Relaxed structures from a DFT study of Pd on Se's site in free-standing monolayer 2H-WSe2

They can include metastable forms and reference structures, such as a clean host or a free molecule. Learned potentials proposed many of the starting structures, and made any amorphous part.

A slab (PdSe71W36, charge +2), relaxed in r2SCAN+rVV10:
108
Lattice="19.7951 0 0 -9.8975 17.143 0 0 0 19" pbc="T T F"
Se 0.001 1.91 7.732
Se 3.308 1.908 7.761
Se 6.596 1.906 7.812
Se 9.899 1.911 7.821
Se 13.2 1.906 7.813
Se 16.488 1.909 7.762
Se -1.655 4.756 7.763
Se 1.655 4.758 7.762
Se 4.952 4.768 7.81
Se 8.253 4.76 7.824
Se 11.543 4.761 7.824
Se 14.845 4.768 7.81
Se -3.307 7.614 7.814
Se 0.001 7.623 7.805
Se 3.307 7.613 7.814
Se 6.597 7.618 7.825
Se 9.899 7.624 7.828
Se 13.199 7.617 7.825
Se -4.95 10.479 7.823
Se -1.647 10.473 7.817
Se 1.648 10.474 7.817
Se 4.953 10.479 7.823
Se 8.253 10.473 7.826
Se 11.543 10.474 7.826
Se -6.599 13.328 7.814
Se -3.304 13.329 7.817
Se 0.001 13.337 7.817
Se 3.304 13.328 7.817
Se 6.599 13.329 7.814
Se 9.898 13.336 7.813
Se -8.261 16.183 7.768
Se -4.947 16.193 7.803
Se -1.644 16.188 7.816
Se 1.645 16.189 7.816
Se 4.949 16.193 7.803
Se 8.261 16.182 7.768
W 0 0.037 9.41
W 3.272 0.008 9.445
W 16.524 0.009 9.446
W -1.636 2.84 9.402
W 1.639 2.841 9.399
W 0 5.691 9.446
W 6.599 0 9.477
W 9.897 0.008 9.486
W 13.198 -0.001 9.477
W 4.933 2.86 9.469
W 8.24 2.852 9.488
W 11.557 2.853 9.488
W 14.862 2.861 9.469
W -3.281 5.697 9.469
W 3.283 5.696 9.469
W 6.601 5.709 9.488
W 9.898 5.721 9.495
W 13.196 5.708 9.489
W -4.946 8.574 9.49
W -1.655 8.56 9.479
W 1.657 8.561 9.478
W 4.945 8.574 9.49
W 8.243 8.568 9.495
W 11.553 8.569 9.495
W -3.293 11.424 9.487
W 0 11.432 9.484
W 3.295 11.423 9.487
W 6.607 11.431 9.49
W 9.897 11.44 9.491
W 13.19 11.43 9.49
W -8.246 14.299 9.472
W -4.956 14.295 9.478
W -1.656 14.282 9.484
W 1.657 14.283 9.484
W 4.955 14.296 9.478
W 8.248 14.298 9.472
Se 3.236 1.9 11.11
Se 6.574 1.903 11.145
Se 13.221 1.902 11.146
Se 16.559 1.901 11.11
Se -1.608 4.694 11.112
Se 1.609 4.695 11.111
Se 4.935 4.757 11.144
Se 14.862 4.757 11.144
Se -3.293 7.597 11.147
Se 0.001 7.593 11.131
Se 3.293 7.596 11.146
Se -6.604 13.349 11.148
Se -3.309 13.336 11.149
Se 3.31 13.335 11.15
Se 6.605 13.35 11.148
Se 9.899 13.356 11.145
Se -4.972 16.209 11.13
Se -1.652 16.19 11.149
Se 1.653 16.191 11.149
Se 4.973 16.209 11.131
Se -8.285 16.252 11.113
Se 8.285 16.25 11.114
Se 9.899 1.908 11.155
Se 8.247 4.756 11.158
Se 11.549 4.757 11.158
Se 6.59 7.614 11.159
Se 9.899 7.623 11.164
Se 13.206 7.613 11.159
Se -4.947 10.481 11.156
Se -1.644 10.465 11.15
Se 1.645 10.466 11.15
Se 4.949 10.481 11.156
Se 8.252 10.479 11.16
Se 11.544 10.48 11.16
Se 0.001 13.337 11.151
Pd 0.004 1.931 11.268

A slab (PdSe71W36, charge +1, net moment 1 μB), relaxed in r2SCAN+rVV10:
108
Lattice="19.7951 0 0 -9.8975 17.143 0 0 0 19" pbc="T T F"
Se 0.001 1.906 7.731
Se 3.306 1.911 7.765
Se 6.598 1.907 7.819
Se 9.898 1.909 7.831
Se 13.198 1.907 7.82
Se 16.49 1.911 7.767
Se -1.658 4.758 7.767
Se 1.657 4.759 7.766
Se 4.952 4.766 7.816
Se 8.252 4.762 7.833
Se 11.544 4.762 7.834
Se 14.843 4.765 7.818
Se -3.306 7.616 7.82
Se 0 7.623 7.81
Se 3.306 7.616 7.819
Se 6.599 7.619 7.834
Se 9.898 7.622 7.839
Se 13.196 7.618 7.835
Se -4.951 10.477 7.832
Se -1.649 10.474 7.824
Se 1.65 10.475 7.824
Se 4.952 10.477 7.832
Se 8.251 10.474 7.835
Se 11.544 10.474 7.835
Se -6.6 13.329 7.821
Se -3.301 13.33 7.824
Se 0 13.335 7.826
Se 3.302 13.33 7.824
Se 6.601 13.329 7.821
Se 9.898 13.333 7.82
Se -8.257 16.182 7.77
Se -4.946 16.19 7.809
Se -1.646 16.19 7.824
Se 1.647 16.19 7.824
Se 4.947 16.19 7.81
Se 8.258 16.183 7.771
W 0.001 0.033 9.408
W 3.274 0.011 9.447
W 16.522 0.011 9.448
W -1.629 2.841 9.403
W 1.63 2.842 9.401
W 0 5.688 9.447
W 6.596 0.002 9.482
W 9.898 0.003 9.493
W 13.2 0.001 9.483
W 4.933 2.857 9.473
W 8.241 2.854 9.495
W 11.555 2.855 9.496
W 14.863 2.856 9.474
W -3.285 5.699 9.473
W 3.285 5.699 9.472
W 6.597 5.71 9.495
W 9.898 5.717 9.503
W 13.198 5.71 9.496
W -4.945 8.57 9.497
W -1.653 8.562 9.483
W 1.653 8.562 9.483
W 4.945 8.57 9.496
W 8.245 8.57 9.504
W 11.55 8.571 9.504
W -3.296 11.426 9.493
W 0 11.428 9.491
W 3.297 11.426 9.493
W 6.603 11.432 9.497
W 9.897 11.436 9.497
W 13.193 11.431 9.497
W -8.249 14.301 9.476
W -4.955 14.291 9.483
W -1.654 14.285 9.49
W 1.654 14.285 9.491
W 4.955 14.291 9.484
W 8.251 14.301 9.476
Se 3.231 1.902 11.11
Se 6.574 1.903 11.15
Se 16.565 1.902 11.112
Se -1.61 4.697 11.111
Se 1.61 4.697 11.111
Se 4.932 4.754 11.146
Se 14.864 4.754 11.147
Se 0 7.59 11.132
Se 9.898 13.356 11.149
Se -4.973 16.207 11.133
Se 4.975 16.207 11.133
Se -8.283 16.254 11.113
Se 8.285 16.253 11.113
Se 9.898 1.906 11.16
Se 13.221 1.903 11.151
Se 8.244 4.757 11.164
Se 11.551 4.757 11.165
Se -3.29 7.598 11.151
Se 3.29 7.597 11.15
Se 6.591 7.614 11.165
Se 9.898 7.621 11.17
Se 13.204 7.614 11.165
Se -4.947 10.478 11.161
Se -1.646 10.465 11.155
Se 1.647 10.465 11.155
Se 4.948 10.478 11.161
Se 8.25 10.482 11.166
Se 11.545 10.482 11.166
Se -3.307 13.337 11.155
Se 0 13.335 11.156
Se 3.308 13.336 11.155
Se -6.607 13.351 11.152
Se 6.607 13.352 11.152
Se -1.655 16.192 11.154
Se 1.655 16.192 11.155
Pd 0.004 1.92 11.269

A slab (PdSe71W36), relaxed in r2SCAN+rVV10:
108
Lattice="19.7951 0 0 -9.8975 17.143 0 0 0 19" pbc="T T F"
Se 0.001 1.904 7.729
Se 3.304 1.914 7.771
Se 6.6 1.908 7.824
Se 9.898 1.907 7.835
Se 13.196 1.908 7.824
Se 16.492 1.914 7.772
Se -1.66 4.76 7.771
Se 1.66 4.76 7.771
Se 4.953 4.764 7.822
Se 8.25 4.763 7.837
Se 11.546 4.763 7.837
Se 14.843 4.763 7.823
Se -3.303 7.618 7.824
Se 0 7.621 7.814
Se 3.304 7.617 7.824
Se 6.601 7.619 7.837
Se 9.898 7.619 7.842
Se 13.195 7.619 7.837
Se -4.951 10.474 7.835
Se -1.651 10.476 7.828
Se 1.652 10.476 7.828
Se 4.952 10.474 7.835
Se 8.249 10.474 7.837
Se 11.547 10.474 7.837
Se -6.601 13.329 7.824
Se -3.299 13.331 7.828
Se 0.001 13.333 7.83
Se 3.3 13.331 7.828
Se 6.602 13.33 7.824
Se 9.898 13.329 7.822
Se -8.254 16.181 7.772
Se -4.946 16.188 7.813
Se -1.648 16.191 7.828
Se 1.649 16.191 7.828
Se 4.947 16.189 7.814
Se 8.255 16.182 7.771
W 0.001 0.03 9.404
W 3.277 0.013 9.449
W 16.52 0.013 9.45
W -1.622 2.841 9.405
W 1.623 2.841 9.404
W 0 5.687 9.45
W 6.593 0.003 9.485
W 9.898 0 9.495
W 13.203 0.003 9.486
W 4.933 2.853 9.477
W 8.243 2.856 9.499
W 11.553 2.856 9.499
W 14.863 2.853 9.477
W -3.288 5.702 9.477
W 3.289 5.702 9.477
W 6.595 5.712 9.498
W 9.898 5.713 9.505
W 13.2 5.712 9.498
W -4.945 8.567 9.499
W -1.65 8.564 9.486
W 1.651 8.564 9.486
W 4.946 8.567 9.499
W 8.247 8.572 9.505
W 11.548 8.571 9.505
W -6.6 11.433 9.499
W -3.299 11.428 9.496
W 0 11.425 9.493
W 3.3 11.428 9.495
W 6.601 11.433 9.499
W 9.898 11.432 9.498
W -8.252 14.3 9.477
W -4.954 14.288 9.486
W -1.651 14.287 9.493
W 1.652 14.287 9.493
W 4.955 14.288 9.486
W 8.254 14.301 9.477
Se 3.226 1.903 11.111
Se 16.57 1.902 11.112
Se -1.611 4.698 11.112
Se 1.612 4.698 11.111
Se 4.933 4.752 11.149
Se 14.863 4.752 11.149
Se 0 7.588 11.134
Se 9.898 13.352 11.149
Se -4.975 16.205 11.134
Se 4.976 16.205 11.134
Se -8.283 16.255 11.112
Se 8.284 16.254 11.112
Se 6.577 1.904 11.152
Se 9.898 1.903 11.162
Se 13.219 1.904 11.153
Se 8.243 4.758 11.166
Se 11.553 4.758 11.166
Se -3.288 7.6 11.152
Se 3.288 7.6 11.152
Se 6.593 7.615 11.166
Se 9.898 7.619 11.17
Se 13.203 7.615 11.166
Se -4.947 10.476 11.162
Se -1.648 10.467 11.156
Se 1.649 10.467 11.156
Se 4.948 10.476 11.162
Se 8.248 10.482 11.166
Se 11.548 10.482 11.166
Se -3.305 13.338 11.156
Se 0.001 13.333 11.157
Se 3.306 13.338 11.156
Se -6.609 13.352 11.152
Se 6.609 13.352 11.152
Se -1.657 16.193 11.156
Se 1.658 16.193 11.156
Pd 0.001 1.904 11.271

A slab (PdSe71W36), relaxed in HSE06:
108
Lattice="19.7233 0 0 -9.8616 17.0809 0 0 0 19" pbc="T T F"
Se 0 1.898 7.708
Se 3.287 1.909 7.754
Se 6.574 1.903 7.802
Se 9.861 1.901 7.812
Se 13.149 1.902 7.801
Se 16.436 1.909 7.753
Se -1.654 4.739 7.753
Se 1.654 4.739 7.753
Se 4.933 4.746 7.801
Se 8.219 4.746 7.814
Se 11.504 4.746 7.814
Se 14.789 4.746 7.801
Se -3.291 7.589 7.802
Se 0 7.593 7.791
Se 3.291 7.589 7.802
Se 6.576 7.592 7.814
Se 9.862 7.591 7.819
Se 13.147 7.591 7.814
Se -4.934 10.436 7.812
Se -1.645 10.438 7.804
Se 1.646 10.439 7.804
Se 4.934 10.437 7.812
Se 8.219 10.436 7.814
Se 11.504 10.436 7.814
Se -6.578 13.282 7.802
Se -3.288 13.283 7.804
Se 0 13.285 7.806
Se 3.288 13.284 7.804
Se 6.579 13.283 7.802
Se 9.862 13.282 7.801
Se -8.227 16.125 7.754
Se -4.929 16.131 7.791
Se -1.643 16.133 7.804
Se 1.642 16.133 7.804
Se 4.93 16.131 7.79
Se 8.229 16.125 7.753
W 0.001 0.038 9.384
W 3.264 0.013 9.425
W 16.46 0.013 9.424
W -1.61 2.828 9.384
W 1.61 2.828 9.384
W 0 5.667 9.424
W 6.568 0.003 9.459
W 9.861 0 9.468
W 13.154 0.003 9.458
W 4.914 2.844 9.452
W 8.212 2.846 9.472
W 11.51 2.846 9.472
W 14.809 2.844 9.452
W -3.277 5.681 9.452
W 3.276 5.681 9.452
W 6.57 5.692 9.472
W 9.861 5.692 9.478
W 13.152 5.691 9.472
W -4.928 8.536 9.472
W -1.644 8.534 9.459
W 1.644 8.534 9.459
W 4.928 8.536 9.472
W 8.217 8.541 9.478
W 11.506 8.54 9.478
W -6.577 11.392 9.472
W -3.287 11.387 9.468
W 0 11.384 9.465
W 3.288 11.387 9.468
W 6.577 11.392 9.472
W 9.862 11.391 9.472
W -8.224 14.249 9.452
W -4.937 14.237 9.459
W -1.646 14.235 9.465
W 1.646 14.236 9.465
W 4.937 14.237 9.459
W 8.224 14.249 9.452
Se 3.215 1.895 11.083
Se 6.553 1.897 11.122
Se 9.861 1.896 11.13
Se 13.17 1.897 11.122
Se 16.508 1.895 11.083
Se -1.606 4.684 11.083
Se 1.605 4.684 11.083
Se 4.915 4.736 11.121
Se 8.212 4.741 11.136
Se 11.51 4.741 11.136
Se 14.808 4.735 11.12
Se -3.276 7.573 11.122
Se 0 7.562 11.103
Se 3.276 7.573 11.122
Se 6.569 7.588 11.136
Se 9.862 7.591 11.14
Se 13.154 7.588 11.136
Se -4.93 10.438 11.131
Se -1.642 10.43 11.125
Se 1.643 10.43 11.125
Se 4.93 10.439 11.131
Se 8.218 10.444 11.136
Se 11.505 10.444 11.136
Se -6.584 13.303 11.122
Se -3.293 13.29 11.125
Se 0 13.285 11.125
Se 3.294 13.291 11.125
Se 6.585 13.304 11.122
Se 9.862 13.303 11.121
Se -4.957 16.146 11.104
Se -1.651 16.135 11.125
Se 1.651 16.135 11.124
Se 4.957 16.147 11.103
Se -8.252 16.194 11.083
Se 8.252 16.195 11.083
Pd 0.002 1.898 11.292

A slab (PdSe71W36, charge -1, net moment 1 μB), relaxed in r2SCAN+rVV10:
108
Lattice="19.7951 0 0 -9.8975 17.143 0 0 0 19" pbc="T T F"
Se -0.018 1.893 7.762
Se 3.292 1.908 7.793
Se 6.593 1.906 7.837
Se 9.895 1.907 7.846
Se 13.196 1.91 7.832
Se 16.489 1.913 7.783
Se -1.664 4.797 7.759
Se 1.649 4.754 7.793
Se 4.941 4.757 7.841
Se 11.542 4.763 7.846
Se 14.841 4.768 7.827
Se -3.304 7.632 7.826
Se 0.002 7.631 7.82
Se 3.298 7.614 7.837
Se 13.193 7.621 7.841
Se -4.947 10.477 7.838
Se -1.646 10.484 7.833
Se 1.655 10.48 7.837
Se 4.95 10.472 7.847
Se 8.246 10.47 7.846
Se 11.548 10.471 7.841
Se -6.59 13.322 7.826
Se -3.291 13.332 7.833
Se 0.006 13.337 7.839
Se 3.303 13.333 7.838
Se 6.602 13.328 7.832
Se 9.9 13.324 7.827
Se -8.225 16.159 7.76
Se -4.938 16.186 7.821
Se -1.643 16.192 7.837
Se 1.652 16.193 7.838
Se 4.952 16.192 7.824
Se 8.252 16.178 7.783
Se 8.241 4.76 7.85
Se 6.594 7.614 7.85
Se 9.893 7.616 7.851
W 1.607 2.833 9.436
W -1.641 2.913 9.402
W -9.846 17.121 9.402
W 9.9 -0.001 9.505
W 13.206 0.003 9.495
W 16.519 0.011 9.461
W 4.926 2.846 9.493
W 8.239 2.853 9.51
W 11.552 2.856 9.507
W 14.861 2.858 9.48
W -3.285 5.72 9.476
W -0.014 5.704 9.461
W 3.278 5.7 9.493
W 6.587 5.707 9.512
W 9.893 5.711 9.514
W 13.198 5.716 9.502
W -4.947 8.573 9.502
W -1.65 8.575 9.49
W 1.648 8.572 9.496
W 4.941 8.565 9.51
W 8.243 8.569 9.514
W 11.547 8.571 9.51
W -6.596 11.429 9.502
W -3.295 11.431 9.5
W 0.004 11.43 9.501
W 3.3 11.43 9.506
W 6.6 11.432 9.508
W 9.9 11.427 9.502
W -8.236 14.293 9.477
W -4.946 14.283 9.49
W -1.647 14.288 9.501
W 1.656 14.289 9.503
W 4.956 14.291 9.495
W 8.256 14.297 9.48
W -6.615 17.135 9.461
W -3.3 17.14 9.496
Se 3.22 1.887 11.129
Se 16.579 1.922 11.109
Se -1.621 4.731 11.137
Se 1.594 4.702 11.13
Se 14.866 4.759 11.147
Se -0.003 7.6 11.142
Se 9.905 13.351 11.147
Se -8.262 16.23 11.137
Se -4.967 16.197 11.142
Se 4.98 16.208 11.144
Se 8.305 16.252 11.111
Pd -0.029 1.891 11.241
Se 6.574 1.898 11.164
Se 9.898 1.903 11.17
Se 13.223 1.907 11.159
Se 4.921 4.746 11.162
Se 8.238 4.756 11.176
Se 11.554 4.76 11.171
Se -3.29 7.61 11.156
Se 3.282 7.6 11.164
Se 6.589 7.613 11.176
Se 9.896 7.618 11.176
Se 13.203 7.618 11.169
Se -4.944 10.478 11.166
Se -1.646 10.473 11.162
Se 1.649 10.473 11.166
Se 4.948 10.477 11.171
Se 8.25 10.481 11.172
Se 11.549 10.481 11.17
Se -6.601 13.345 11.156
Se -3.3 13.337 11.162
Se 0.004 13.335 11.165
Se 3.31 13.341 11.166
Se 6.613 13.354 11.16
Se -1.652 16.192 11.166
Se 1.662 16.196 11.165

A slab (PdSe71W36, charge -2), relaxed in r2SCAN+rVV10:
108
Lattice="19.7951 0 0 -9.8975 17.143 0 0 0 19" pbc="T T F"
Se -0.004 1.888 7.798
Se 3.277 1.905 7.82
Se 16.519 1.906 7.822
Se -1.651 4.806 7.778
Se 1.647 4.795 7.787
Se 0 7.651 7.83
Se -6.593 13.317 7.847
Se 6.597 13.317 7.848
Se 9.899 13.308 7.842
Se -8.231 16.15 7.782
Se -4.942 16.187 7.835
Se 4.945 16.188 7.835
Se 8.237 16.153 7.787
Se 6.585 1.908 7.863
Se 9.898 1.909 7.872
Se 13.21 1.911 7.862
Se 4.935 4.759 7.861
Se 8.241 4.758 7.877
Se 11.552 4.759 7.876
Se 14.858 4.762 7.859
Se -3.297 7.632 7.853
Se 3.295 7.627 7.855
Se 6.592 7.61 7.871
Se 9.897 7.608 7.876
Se 13.202 7.612 7.869
Se -4.947 10.474 7.859
Se -1.648 10.492 7.852
Se 1.651 10.49 7.852
Se 4.948 10.472 7.861
Se 8.245 10.46 7.864
Se 11.551 10.46 7.863
Se -3.294 13.335 7.855
Se 0.002 13.345 7.859
Se 3.298 13.334 7.856
Se -1.647 16.199 7.858
Se 1.65 16.199 7.86
W -1.604 2.942 9.441
W 1.6 2.918 9.447
W 9.907 17.08 9.405
W 9.898 0.001 9.528
W 4.913 2.851 9.513
W 8.239 2.853 9.534
W 11.556 2.855 9.533
W 14.883 2.854 9.511
W -3.266 5.722 9.504
W -0.005 5.734 9.48
W 3.267 5.715 9.508
W 6.58 5.706 9.532
W 9.897 5.704 9.54
W 13.213 5.709 9.53
W -4.944 8.576 9.527
W -1.643 8.586 9.511
W 1.642 8.586 9.512
W 4.944 8.573 9.528
W 8.241 8.562 9.534
W 11.553 8.562 9.534
W -6.594 11.422 9.523
W -3.298 11.43 9.521
W 0.002 11.437 9.519
W 3.299 11.429 9.522
W 6.597 11.421 9.524
W 9.898 11.414 9.517
W -8.241 14.287 9.491
W -4.948 14.29 9.509
W -1.651 14.296 9.521
W 1.655 14.295 9.521
W 4.951 14.293 9.51
W 8.249 14.287 9.492
W -6.621 17.115 9.48
W -3.309 17.136 9.517
W 3.312 17.138 9.517
W 6.621 17.115 9.48
Se 3.194 1.896 11.13
Se 16.605 1.902 11.123
Se -8.287 16.226 11.141
Se 8.295 16.228 11.135
Pd -0.007 1.887 11.222
Se 6.563 1.898 11.182
Se 9.898 1.903 11.195
Se 13.234 1.901 11.181
Se 1.587 4.742 11.172
Se -1.594 4.751 11.176
Se 4.908 4.751 11.177
Se 8.234 4.755 11.197
Se 11.561 4.757 11.196
Se 14.886 4.755 11.173
Se -3.281 7.616 11.178
Se -0.001 7.621 11.167
Se 3.28 7.613 11.179
Se 6.585 7.611 11.195
Se 9.897 7.613 11.197
Se 13.21 7.613 11.193
Se -4.944 10.48 11.189
Se -1.646 10.483 11.182
Se 1.648 10.482 11.184
Se 4.946 10.479 11.19
Se 8.248 10.475 11.189
Se 11.549 10.475 11.189
Se -6.603 13.344 11.174
Se -3.305 13.34 11.179
Se 0.002 13.343 11.182
Se 3.309 13.341 11.18
Se 6.607 13.345 11.173
Se 9.901 13.341 11.156
Se -4.974 16.198 11.166
Se -1.657 16.196 11.188
Se 1.66 16.197 11.186
Se 4.976 16.2 11.167

A slab (PdSe71W36, charge -2, net moment 2 μB), relaxed in r2SCAN+rVV10:
108
Lattice="19.7951 0 0 -9.8975 17.143 0 0 0 19" pbc="T T F"
Se 0.001 1.901 7.815
Se 3.32 1.9 7.799
Se 16.477 1.9 7.801
Se -1.656 4.784 7.798
Se 1.656 4.783 7.798
Se 0 7.629 7.848
Se -8.231 16.172 7.797
Se -4.94 16.185 7.848
Se 4.941 16.185 7.848
Se 8.231 16.171 7.795
Se 6.605 1.904 7.858
Se 9.898 1.905 7.87
Se 13.192 1.904 7.859
Se 4.95 4.762 7.859
Se 8.249 4.762 7.872
Se 11.547 4.762 7.873
Se 14.846 4.762 7.86
Se -3.301 7.624 7.858
Se 3.302 7.624 7.858
Se 6.6 7.619 7.872
Se 9.898 7.618 7.878
Se 13.196 7.619 7.872
Se -4.948 10.475 7.869
Se -1.65 10.481 7.861
Se 1.651 10.481 7.861
Se 4.949 10.475 7.869
Se 8.248 10.474 7.872
Se 11.548 10.474 7.872
Se -6.594 13.327 7.857
Se -3.294 13.33 7.861
Se 0 13.333 7.866
Se 3.295 13.33 7.861
Se 6.594 13.327 7.857
Se 9.898 13.33 7.858
Se -1.644 16.188 7.861
Se 1.645 16.188 7.861
W 1.68 2.878 9.437
W 18.118 2.88 9.437
W 9.896 17.097 9.434
W 3.288 0.005 9.487
W 16.509 0.003 9.487
W 4.936 2.842 9.506
W 14.861 2.842 9.507
W 8.248 2.855 9.532
W 11.549 2.855 9.532
W -3.279 5.71 9.507
W 0 5.702 9.487
W 3.279 5.71 9.506
W 6.594 5.711 9.529
W 9.898 5.711 9.539
W 13.201 5.711 9.529
W -4.947 8.571 9.531
W -1.646 8.576 9.518
W 1.647 8.576 9.518
W 4.947 8.571 9.531
W 8.246 8.572 9.538
W 11.55 8.572 9.538
W -6.597 11.429 9.531
W -3.296 11.43 9.529
W 0 11.426 9.526
W 3.297 11.43 9.529
W 6.598 11.428 9.531
W 9.898 11.432 9.528
W -8.24 14.304 9.505
W -4.943 14.285 9.518
W -1.651 14.287 9.526
W 1.652 14.286 9.526
W 4.944 14.285 9.518
W 8.241 14.304 9.505
W -3.297 17.138 9.518
W 0.001 17.139 9.529
W 3.298 17.138 9.518
Pd 0.001 1.898 11.205
Se 3.238 1.9 11.153
Se 6.58 1.9 11.182
Se 9.898 1.901 11.194
Se 13.217 1.9 11.183
Se 16.56 1.899 11.153
Se -1.615 4.714 11.156
Se 1.615 4.713 11.155
Se 4.925 4.748 11.169
Se 14.87 4.748 11.17
Se 8.24 4.758 11.196
Se 11.555 4.758 11.196
Se -3.286 7.605 11.182
Se 0 7.598 11.165
Se 3.286 7.605 11.182
Se 6.592 7.614 11.196
Se 9.898 7.618 11.2
Se 13.204 7.614 11.196
Se -4.945 10.478 11.193
Se -1.648 10.472 11.19
Se 1.648 10.472 11.19
Se 4.946 10.477 11.193
Se 8.249 10.484 11.196
Se 11.547 10.484 11.196
Se -3.302 13.337 11.19
Se 0 13.333 11.188
Se 3.303 13.336 11.189
Se -6.603 13.351 11.182
Se 6.604 13.35 11.181
Se 9.898 13.359 11.168
Se -8.274 16.244 11.154
Se -4.967 16.2 11.165
Se -1.654 16.191 11.19
Se 1.655 16.191 11.19
Se 4.968 16.2 11.165
Se 8.274 16.242 11.156

A slab (PdSe71W36, charge -2), relaxed in HSE06:
108
Lattice="19.7233 0 0 -9.8616 17.0809 0 0 0 19" pbc="T T F"
Se -0.054 1.902 7.733
Se -8.148 16.069 7.708
Se 3.269 1.879 7.798
Se 6.558 1.895 7.832
Se 9.849 1.9 7.84
Se 13.129 1.906 7.823
Se 16.385 1.919 7.757
Se 1.637 4.713 7.793
Se 4.912 4.733 7.838
Se 8.201 4.742 7.85
Se 11.487 4.749 7.841
Se -1.676 4.78 7.751
Se 14.767 4.761 7.814
Se -3.296 7.607 7.814
Se 0.001 7.595 7.809
Se 3.283 7.582 7.832
Se 13.137 7.6 7.837
Se -4.928 10.435 7.831
Se -1.635 10.44 7.824
Se 1.653 10.438 7.829
Se 4.938 10.438 7.844
Se 8.216 10.439 7.848
Se 11.503 10.438 7.837
Se -6.556 13.266 7.821
Se -3.267 13.273 7.82
Se 0.014 13.283 7.829
Se 3.299 13.285 7.833
Se 6.592 13.298 7.824
Se 9.867 13.286 7.822
Se -4.891 16.107 7.794
Se -1.627 16.127 7.825
Se 1.648 16.134 7.827
Se 4.934 16.134 7.802
Se 8.273 16.177 7.821
Se 6.564 7.585 7.851
Se 9.849 7.592 7.85
W 0.222 0.029 9.381
W 16.416 0.055 9.442
W 1.555 2.782 9.432
W 18.035 2.889 9.371
W -0.021 5.677 9.445
W -6.566 17.007 9.439
W 13.159 -0.002 9.479
W 4.898 2.829 9.484
W 8.199 2.838 9.501
W 11.496 2.848 9.496
W 14.785 2.859 9.464
W -3.287 5.709 9.459
W 3.263 5.676 9.484
W 6.551 5.683 9.506
W 9.849 5.692 9.508
W 13.137 5.702 9.491
W -4.929 8.542 9.492
W -1.644 8.539 9.476
W 1.638 8.536 9.485
W 4.919 8.537 9.504
W 8.207 8.54 9.51
W 11.499 8.546 9.504
W -6.567 11.382 9.493
W -3.278 11.382 9.487
W 0.009 11.385 9.488
W 3.291 11.387 9.495
W 6.577 11.406 9.5
W 9.869 11.396 9.496
W -8.193 14.248 9.464
W -4.908 14.225 9.475
W -1.632 14.228 9.486
W 1.653 14.238 9.489
W 4.947 14.249 9.482
W 8.238 14.258 9.468
W -3.279 17.066 9.481
W 0.005 17.077 9.493
Se 8.329 16.268 11.03
Se 3.196 1.837 11.107
Se 6.539 1.881 11.147
Se 13.162 1.899 11.141
Se 16.488 1.932 11.101
Se -1.627 4.698 11.107
Se 1.578 4.662 11.107
Se 14.801 4.752 11.129
Se -3.277 7.581 11.142
Se -0.007 7.561 11.124
Se -1.635 10.428 11.144
Se -6.565 13.295 11.137
Se -3.277 13.28 11.146
Se 0.011 13.283 11.148
Se 3.305 13.296 11.146
Se 6.602 13.329 11.147
Se 9.873 13.32 11.133
Se -4.926 16.121 11.131
Se -1.638 16.125 11.149
Se 1.66 16.137 11.148
Se 4.963 16.155 11.131
Se 9.854 1.893 11.156
Se 4.889 4.718 11.153
Se 8.198 4.735 11.164
Se 11.502 4.744 11.159
Se 3.263 7.57 11.152
Se 6.557 7.585 11.166
Se 9.854 7.593 11.166
Se 13.15 7.595 11.156
Se -4.922 10.437 11.152
Se 1.646 10.43 11.151
Se 4.933 10.445 11.159
Se 11.508 10.449 11.16
Se 8.219 10.453 11.159
Se -8.176 16.152 11.166
Pd -0.075 1.898 11.292
